Relaxed structures from a DFT study of interstitial Ti at the 30° Shockley partial in Si (Fd-3m)

They can include metastable forms and reference structures, such as a clean host or a free molecule. Learned potentials proposed many of the starting structures, and made any amorphous part.

The defect in the dipole's cell (Si576Ti, charge +2, net moment 2 μB), relaxed in r2SCAN:
577
Lattice="20.5541 -18.8822 0.9265 19.5229 18.8822 -0.7957 0 0 15.3992" pbc="T T T"
Si 11.994 9.025 -0.319
Si 27.564 9.831 -0.262
Si 16.499 5.888 -0.151
Si 25.378 6.674 -0.173
Si 25.361 9.023 -0.183
Si 14.233 9.806 -0.204
Si 14.261 12.174 -0.184
Si 16.55 3.532 -0.085
Si 23.223 3.533 -0.068
Si 23.169 5.885 -0.123
Si 18.725 6.667 -0.123
Si 18.707 9.023 -0.139
Si 20.93 9.806 -0.134
Si 20.939 12.162 -0.106
Si 16.502 12.949 -0.118
Si 23.158 12.948 -0.132
Si 23.193 15.304 -0.067
Si 21.016 2.74 -0.045
Si 16.561 15.308 -0.046
Si 18.802 16.103 -0.02
Si 12.378 -0.41 0.14
Si 18.909 -0.399 0.082
Si 14.551 0.389 0.067
Si 21.113 0.387 0.061
Si 12.422 -2.777 0.265
Si 25.753 -2.782 0.256
Si 28.086 -6.671 0.404
Si 10.288 -6.032 0.436
Si 10.283 -3.724 0.436
Si 30.334 -3.47 0.448
Si 30.324 -5.859 0.505
Si 8.048 -6.72 0.557
Si 5.876 -2.773 0.67
Si 32.594 -2.722 0.818
Si 5.949 -0.393 0.848
Si 3.784 0.408 0.939
Si 39.553 -0.411 1.065
Si 37.364 0.4 1.115
Si 32.792 -0.364 1.215
Si 4.065 2.761 1.162
Si 6.333 3.527 1.243
Si 6.377 5.891 1.319
Si 33.164 3.638 1.432
Si 33.147 5.974 1.484
Si 8.627 6.642 1.518
Si 28.691 6.734 1.629
Si 28.689 9.073 1.636
Si 10.876 9.831 1.579
Si 9.184 -0.624 1.716
Si 10.95 2.693 1.679
Si 30.947 2.975 1.718
Si 13.137 5.878 1.68
Si 26.504 5.895 1.735
Si 15.358 9.029 1.735
Si 13.174 3.515 1.762
Si 26.55 3.538 1.805
Si 19.841 5.881 1.811
Si 15.367 6.667 1.758
Si 22.058 6.665 1.803
Si 22.037 9.017 1.788
Si 17.589 9.808 1.782
Si 24.252 9.8 1.752
Si 24.254 12.149 1.775
Si 17.608 12.167 1.81
Si 19.837 12.951 1.828
Si 17.679 2.743 1.863
Si 24.348 2.743 1.852
Si 19.896 3.527 1.87
Si 19.887 15.308 1.898
Si 22.112 16.105 1.882
Si 15.595 -0.399 2.042
Si 22.258 -0.408 1.978
Si 28.822 -0.407 1.951
Si 11.245 0.367 2.037
Si 17.8 0.392 2.004
Si 24.461 0.391 1.957
Si 17.975 -16.115 2.097
Si 20.199 -15.318 2.078
Si 20.174 -3.538 2.113
Si 15.725 -2.752 2.128
Si 22.392 -2.759 2.121
Si 20.244 -12.961 2.15
Si 22.474 -12.179 2.167
Si 15.838 -12.144 2.204
Si 15.827 -9.797 2.23
Si 22.488 -9.82 2.197
Si 18.044 -9.021 2.192
Si 24.722 -9.044 2.244
Si 18.016 -6.67 2.18
Si 24.709 -6.681 2.223
Si 13.572 -5.902 2.243
Si 20.234 -5.891 2.17
Si 13.526 -3.549 2.192
Si 26.904 -3.532 2.227
Si 26.943 -5.898 2.302
Si 9.168 -2.883 2.328
Si 29.142 -2.732 2.307
Si 30.896 0.657 2.298
Si 29.201 -9.858 2.402
Si 11.391 -9.057 2.351
Si 11.376 -6.72 2.372
Si 31.452 -6.669 2.464
Si 6.941 -5.954 2.501
Si 6.96 -3.616 2.546
Si 33.698 -5.908 2.654
Si 33.745 -3.541 2.73
Si 7.253 0.364 2.696
Si 36.01 -2.775 2.809
Si 2.715 -0.409 2.858
Si 0.524 0.398 2.909
Si 36.262 -0.417 3.016
Si 34.095 0.409 3.103
Si 7.478 2.704 3.151
Si 34.212 2.782 3.318
Si 32.035 6.729 3.43
Si 9.748 3.43 3.536
Si 9.754 5.821 3.477
Si 11.994 9.025 3.533
Si 29.771 3.737 3.598
Si 29.794 6.045 3.556
Si 11.989 6.645 3.578
Si 14.23 9.813 3.647
Si 27.58 9.816 3.591
Si 14.318 2.736 3.728
Si 27.645 2.772 3.733
Si 16.494 5.883 3.699
Si 23.181 5.882 3.724
Si 18.72 6.665 3.728
Si 25.392 6.671 3.674
Si 18.706 9.022 3.71
Si 25.369 9.023 3.664
Si 20.93 9.806 3.715
Si 14.252 12.184 3.67
Si 20.945 12.163 3.741
Si 23.167 12.949 3.716
Si 16.494 12.953 3.736
Si 27.694 0.41 3.846
Si 21.027 2.74 3.801
Si 16.544 3.526 3.767
Si 23.236 3.529 3.78
Si 16.546 15.313 3.812
Si 23.214 15.307 3.778
Si 18.785 16.105 3.835
Si 18.953 -0.397 3.92
Si 25.525 -0.408 3.914
Si 14.438 0.386 3.949
Si 21.157 0.389 3.903
Si 21.279 -16.117 3.996
Si 16.899 -15.307 4.046
Si 23.521 -15.323 4.021
Si 19.055 -2.75 4.028
Si 12.225 -0.428 4.047
Si 16.924 -12.951 4.112
Si 23.577 -12.964 4.095
Si 19.144 -12.169 4.084
Si 19.148 -9.812 4.114
Si 21.373 -9.034 4.118
Si 21.35 -6.678 4.104
Si 16.905 -5.889 4.106
Si 23.576 -5.902 4.132
Si 16.847 -3.538 4.053
Si 23.522 -3.547 4.067
Si 12.415 -2.773 4.123
Si 25.743 -2.754 4.11
Si 25.82 -12.191 4.16
Si 12.512 -9.823 4.247
Si 25.844 -9.824 4.183
Si 14.718 -9.022 4.166
Si 14.694 -6.674 4.156
Si 28.084 -9.048 4.299
Si 28.092 -6.668 4.254
Si 10.245 -5.911 4.294
Si 10.224 -3.551 4.3
Si 30.352 -3.467 4.298
Si 8.046 -6.72 4.409
Si 30.332 -5.855 4.351
Si 5.917 -2.793 4.513
Si 6.13 -0.431 4.635
Si 32.631 -2.742 4.654
Si 3.922 0.39 4.742
Si 30.925 0.617 4.776
Si 39.476 -0.408 4.945
Si 32.98 -0.408 5.006
Si 37.277 0.4 5.007
Si 4.085 2.753 5.001
Si 6.347 3.517 5.076
Si 6.386 5.885 5.159
Si 33.14 3.627 5.262
Si 33.146 5.963 5.33
Si 30.943 2.875 5.406
Si 8.632 6.641 5.363
Si 10.875 9.835 5.43
Si 10.923 2.679 5.544
Si 13.127 5.867 5.533
Si 28.694 6.731 5.518
Si 28.69 9.067 5.51
Si 13.159 3.5 5.616
Si 26.5 5.904 5.599
Si 15.361 6.66 5.608
Si 22.061 6.663 5.648
Si 15.356 9.023 5.582
Si 22.038 9.015 5.635
Si 17.589 9.804 5.631
Si 24.253 9.795 5.6
Si 24.25 12.144 5.628
Si 28.974 -0.374 5.702
Si 17.685 2.745 5.709
Si 24.342 2.743 5.716
Si 19.902 3.527 5.716
Si 26.535 3.552 5.656
Si 19.845 5.881 5.658
Si 17.611 12.163 5.655
Si 19.84 12.95 5.673
Si 19.893 15.308 5.739
Si 22.121 16.106 5.721
Si 15.631 -0.4 5.847
Si 17.828 0.393 5.826
Si 24.445 0.391 5.836
Si 20.187 -15.319 5.935
Si 22.248 -0.406 5.856
Si 17.958 -16.115 5.957
Si 20.238 -12.961 6.003
Si 22.468 -12.176 6.02
Si 22.487 -9.816 6.047
Si 18.043 -9.022 6.044
Si 18.014 -6.671 6.033
Si 20.232 -5.892 6.022
Si 13.533 -3.553 6.041
Si 20.173 -3.538 5.965
Si 15.731 -2.753 5.97
Si 22.39 -2.758 5.972
Si 11.088 0.348 5.987
Si 15.834 -12.148 6.051
Si 15.826 -9.8 6.081
Si 24.722 -9.039 6.095
Si 24.713 -6.676 6.072
Si 13.577 -5.905 6.086
Si 26.948 -5.888 6.147
Si 26.915 -3.521 6.067
Si 29.152 -2.705 6.139
Si 11.39 -9.061 6.177
Si 11.38 -6.725 6.173
Si 29.202 -9.858 6.251
Si 31.448 -6.664 6.318
Si 9.142 -2.873 6.306
Si 6.936 -5.96 6.357
Si 6.942 -3.622 6.425
Si 33.691 -5.903 6.517
Si 33.734 -3.534 6.6
Si 7.089 0.393 6.649
Si 35.994 -2.768 6.673
Si 2.77 -0.407 6.65
Si 0.575 0.398 6.712
Si 36.148 -0.403 6.926
Si 9.14 -0.621 6.96
Si 33.942 0.428 7.028
Si 7.449 2.722 7.02
Si 34.164 2.787 7.168
Si 9.746 5.827 7.33
Si 32.034 6.726 7.275
Si 9.733 3.439 7.392
Si 29.847 3.555 7.407
Si 29.836 5.915 7.394
Si 11.984 6.646 7.428
Si 11.994 9.025 7.38
Si 27.568 9.825 7.441
Si 16.5 5.888 7.548
Si 25.381 6.673 7.527
Si 25.363 9.021 7.517
Si 14.233 9.806 7.495
Si 14.261 12.174 7.515
Si 27.839 0.419 7.64
Si 14.332 2.736 7.574
Si 27.662 2.764 7.566
Si 16.552 3.532 7.615
Si 23.225 3.531 7.633
Si 23.172 5.883 7.577
Si 18.725 6.667 7.576
Si 18.707 9.023 7.56
Si 20.93 9.805 7.565
Si 20.939 12.162 7.592
Si 16.502 12.95 7.581
Si 23.158 12.947 7.567
Si 23.192 15.304 7.631
Si 25.631 -0.404 7.735
Si 21.018 2.739 7.655
Si 16.56 15.309 7.653
Si 18.801 16.104 7.679
Si 21.292 -16.118 7.837
Si 12.378 -0.41 7.84
Si 18.915 -0.399 7.781
Si 14.55 0.389 7.767
Si 21.121 0.386 7.761
Si 16.867 -15.313 7.9
Si 23.532 -15.326 7.86
Si 23.583 -12.967 7.938
Si 19.136 -12.172 7.936
Si 16.84 -3.536 7.904
Si 23.528 -3.541 7.913
Si 19.048 -2.751 7.879
Si 16.914 -12.956 7.963
Si 25.825 -12.198 8.004
Si 19.147 -9.815 7.964
Si 25.845 -9.829 8.029
Si 14.711 -9.028 8.016
Si 21.372 -9.034 7.969
Si 14.683 -6.679 8.009
Si 21.354 -6.677 7.952
Si 16.895 -5.889 7.957
Si 23.581 -5.899 7.98
Si 12.422 -2.777 7.965
Si 25.754 -2.753 7.953
Si 12.497 -9.81 8.097
Si 28.084 -9.048 8.147
Si 28.088 -6.667 8.102
Si 10.288 -6.032 8.136
Si 10.283 -3.724 8.136
Si 30.33 -3.453 8.145
Si 30.322 -5.845 8.203
Si 8.049 -6.725 8.258
Si 5.875 -2.773 8.369
Si 32.598 -2.722 8.524
Si 5.947 -0.392 8.545
Si 3.781 0.408 8.635
Si 39.55 -0.41 8.76
Si 37.36 0.399 8.809
Si 4.065 2.761 8.86
Si 6.333 3.527 8.941
Si 32.814 -0.38 8.967
Si 6.377 5.891 9.017
Si 33.123 3.618 9.136
Si 33.141 5.956 9.179
Si 8.627 6.643 9.217
Si 28.702 6.716 9.317
Si 28.692 9.057 9.337
Si 10.876 9.834 9.278
Si 9.183 -0.623 9.415
Si 10.95 2.693 9.379
Si 30.916 2.89 9.379
Si 13.137 5.878 9.379
Si 26.506 5.9 9.44
Si 15.358 9.029 9.434
Si 13.174 3.515 9.461
Si 26.544 3.547 9.49
Si 19.842 5.881 9.511
Si 15.367 6.667 9.457
Si 22.058 6.665 9.501
Si 22.037 9.017 9.487
Si 17.59 9.807 9.481
Si 24.253 9.8 9.451
Si 24.254 12.149 9.474
Si 17.608 12.167 9.509
Si 19.837 12.951 9.526
Si 28.825 -0.393 9.647
Si 24.478 0.389 9.64
Si 17.681 2.744 9.563
Si 24.349 2.742 9.557
Si 19.899 3.527 9.57
Si 19.887 15.308 9.597
Si 22.112 16.104 9.581
Si 15.595 -0.4 9.74
Si 22.272 -0.405 9.679
Si 11.244 0.367 9.736
Si 17.801 0.391 9.701
Si 17.97 -16.116 9.792
Si 20.195 -15.319 9.776
Si 20.243 -12.962 9.849
Si 20.175 -3.537 9.812
Si 15.725 -2.753 9.827
Si 22.393 -2.757 9.817
Si 15.829 -12.151 9.904
Si 22.473 -12.18 9.866
Si 15.825 -9.803 9.929
Si 22.487 -9.821 9.895
Si 18.041 -9.024 9.891
Si 24.72 -9.045 9.943
Si 18.016 -6.672 9.879
Si 24.707 -6.684 9.921
Si 13.572 -5.903 9.942
Si 20.233 -5.891 9.869
Si 13.527 -3.55 9.892
Si 26.898 -3.538 9.916
Si 30.88 0.619 9.937
Si 11.389 -9.059 10.049
Si 26.939 -5.9 9.999
Si 9.168 -2.882 10.027
Si 29.122 -2.718 10
Si 29.201 -9.857 10.1
Si 11.376 -6.722 10.072
Si 31.452 -6.665 10.16
Si 6.941 -5.953 10.198
Si 6.959 -3.615 10.244
Si 33.7 -5.912 10.356
Si 33.748 -3.548 10.428
Si 7.252 0.364 10.394
Si 36.014 -2.777 10.511
Si 2.715 -0.409 10.556
Si 0.525 0.398 10.605
Si 36.291 -0.422 10.726
Si 34.129 0.389 10.807
Si 7.477 2.704 10.85
Si 34.215 2.766 11.001
Si 32.034 6.724 11.122
Si 9.748 3.43 11.235
Si 9.753 5.821 11.176
Si 11.994 9.026 11.23
Si 29.785 3.713 11.275
Si 29.798 6.027 11.254
Si 11.988 6.645 11.277
Si 14.231 9.811 11.348
Si 27.579 9.819 11.282
Si 14.318 2.736 11.427
Si 27.65 2.771 11.417
Si 16.494 5.883 11.399
Si 23.18 5.884 11.424
Si 18.72 6.665 11.427
Si 25.39 6.676 11.371
Si 18.706 9.022 11.409
Si 25.368 9.027 11.366
Si 20.93 9.807 11.414
Si 14.255 12.18 11.37
Si 20.945 12.164 11.44
Si 23.167 12.95 11.415
Si 16.496 12.951 11.436
Si 27.688 0.409 11.532
Si 21.028 2.741 11.505
Si 16.543 3.526 11.466
Si 23.238 3.531 11.479
Si 16.55 15.31 11.511
Si 23.214 15.307 11.477
Si 18.789 16.104 11.535
Si 18.951 -0.397 11.618
Si 25.521 -0.413 11.614
Si 14.438 0.386 11.647
Si 21.154 0.389 11.595
Si 21.279 -16.117 11.692
Si 16.896 -15.309 11.742
Si 23.521 -15.324 11.719
Si 19.055 -2.75 11.726
Si 12.225 -0.427 11.746
Si 16.925 -12.954 11.808
Si 23.577 -12.965 11.793
Si 19.144 -12.17 11.783
Si 19.147 -9.814 11.813
Si 21.371 -9.035 11.817
Si 21.348 -6.679 11.802
Si 16.904 -5.89 11.804
Si 23.575 -5.905 11.83
Si 16.847 -3.538 11.752
Si 23.518 -3.549 11.764
Si 12.415 -2.773 11.822
Si 25.74 -2.759 11.802
Si 25.82 -12.192 11.859
Si 12.512 -9.826 11.945
Si 25.843 -9.825 11.881
Si 14.717 -9.024 11.864
Si 14.694 -6.675 11.855
Si 28.091 -6.67 11.949
Si 28.084 -9.049 11.998
Si 10.244 -5.91 11.992
Si 30.331 -5.855 12.049
Si 10.224 -3.55 11.999
Si 30.344 -3.464 11.982
Si 8.045 -6.718 12.106
Si 5.917 -2.792 12.212
Si 6.13 -0.431 12.334
Si 32.629 -2.751 12.35
Si 3.922 0.39 12.442
Si 30.957 0.59 12.422
Si 33.013 -0.422 12.708
Si 39.493 -0.411 12.65
Si 37.301 0.399 12.709
Si 4.084 2.753 12.7
Si 6.347 3.517 12.775
Si 6.386 5.885 12.859
Si 33.168 3.619 12.957
Si 33.15 5.96 13.018
Si 30.971 2.864 13.096
Si 8.632 6.641 13.062
Si 10.876 9.834 13.128
Si 10.922 2.679 13.244
Si 13.127 5.867 13.232
Si 28.683 6.747 13.19
Si 28.687 9.082 13.204
Si 13.158 3.5 13.315
Si 26.547 3.553 13.336
Si 26.497 5.907 13.299
Si 15.361 6.659 13.308
Si 22.059 6.665 13.346
Si 15.356 9.022 13.282
Si 22.036 9.017 13.335
Si 17.589 9.803 13.331
Si 24.251 9.798 13.3
Si 24.249 12.146 13.329
Si 28.965 -0.432 13.371
Si 17.683 2.745 13.409
Si 24.346 2.749 13.419
Si 19.899 3.528 13.415
Si 19.843 5.882 13.358
Si 17.612 12.162 13.356
Si 19.841 12.95 13.373
Si 19.895 15.307 13.44
Si 22.122 16.105 13.421
Si 15.63 -0.4 13.545
Si 17.826 0.393 13.523
Si 24.422 0.395 13.514
Si 20.191 -15.318 13.632
Si 22.23 -0.408 13.553
Si 17.965 -16.116 13.651
Si 20.24 -12.961 13.701
Si 22.469 -12.176 13.719
Si 15.838 -12.15 13.748
Si 22.486 -9.818 13.746
Si 18.043 -9.024 13.743
Si 18.013 -6.671 13.732
Si 20.231 -5.893 13.721
Si 13.533 -3.552 13.74
Si 20.17 -3.539 13.665
Si 15.731 -2.753 13.669
Si 22.387 -2.76 13.669
Si 11.088 0.348 13.686
Si 15.826 -9.801 13.778
Si 24.721 -9.043 13.794
Si 24.709 -6.681 13.77
Si 13.577 -5.904 13.784
Si 26.946 -5.902 13.846
Si 26.901 -3.537 13.759
Si 29.145 -2.746 13.846
Si 29.202 -9.859 13.95
Si 11.391 -9.058 13.872
Si 11.38 -6.722 13.871
Si 31.449 -6.666 14.015
Si 9.142 -2.873 14.005
Si 6.935 -5.957 14.054
Si 6.942 -3.62 14.124
Si 33.692 -5.904 14.217
Si 33.735 -3.534 14.296
Si 7.088 0.393 14.349
Si 35.998 -2.771 14.371
Si 2.776 -0.407 14.353
Si 0.582 0.397 14.417
Si 36.173 -0.409 14.626
Si 9.14 -0.621 14.66
Si 33.971 0.432 14.708
Si 7.448 2.722 14.72
Si 34.187 2.79 14.865
Si 9.746 5.827 15.03
Si 32.058 6.737 14.969
Si 9.733 3.439 15.092
Si 29.848 3.658 15.132
Si 29.835 6.004 15.082
Si 11.985 6.645 15.128
Ti 30.185 1.114 15.172
Si 14.331 2.736 15.273
Si 27.661 2.762 15.262
Si 25.545 -0.442 15.426
Si 27.74 0.374 15.359
Si 21.293 -16.117 15.537
Si 16.886 -15.31 15.598
Si 23.533 -15.326 15.56
Si 23.583 -12.967 15.638
Si 19.141 -12.171 15.635
Si 16.839 -3.535 15.604
Si 23.518 -3.548 15.614
Si 19.048 -2.751 15.578
Si 16.918 -12.952 15.662
Si 25.825 -12.198 15.704
Si 19.148 -9.814 15.663
Si 25.845 -9.83 15.729
Si 14.716 -9.024 15.714
Si 21.373 -9.035 15.668
Si 14.684 -6.675 15.708
Si 21.351 -6.678 15.652
Si 16.896 -5.888 15.656
Si 23.579 -5.904 15.68
Si 12.499 -9.799 15.794
Si 28.084 -9.051 15.848
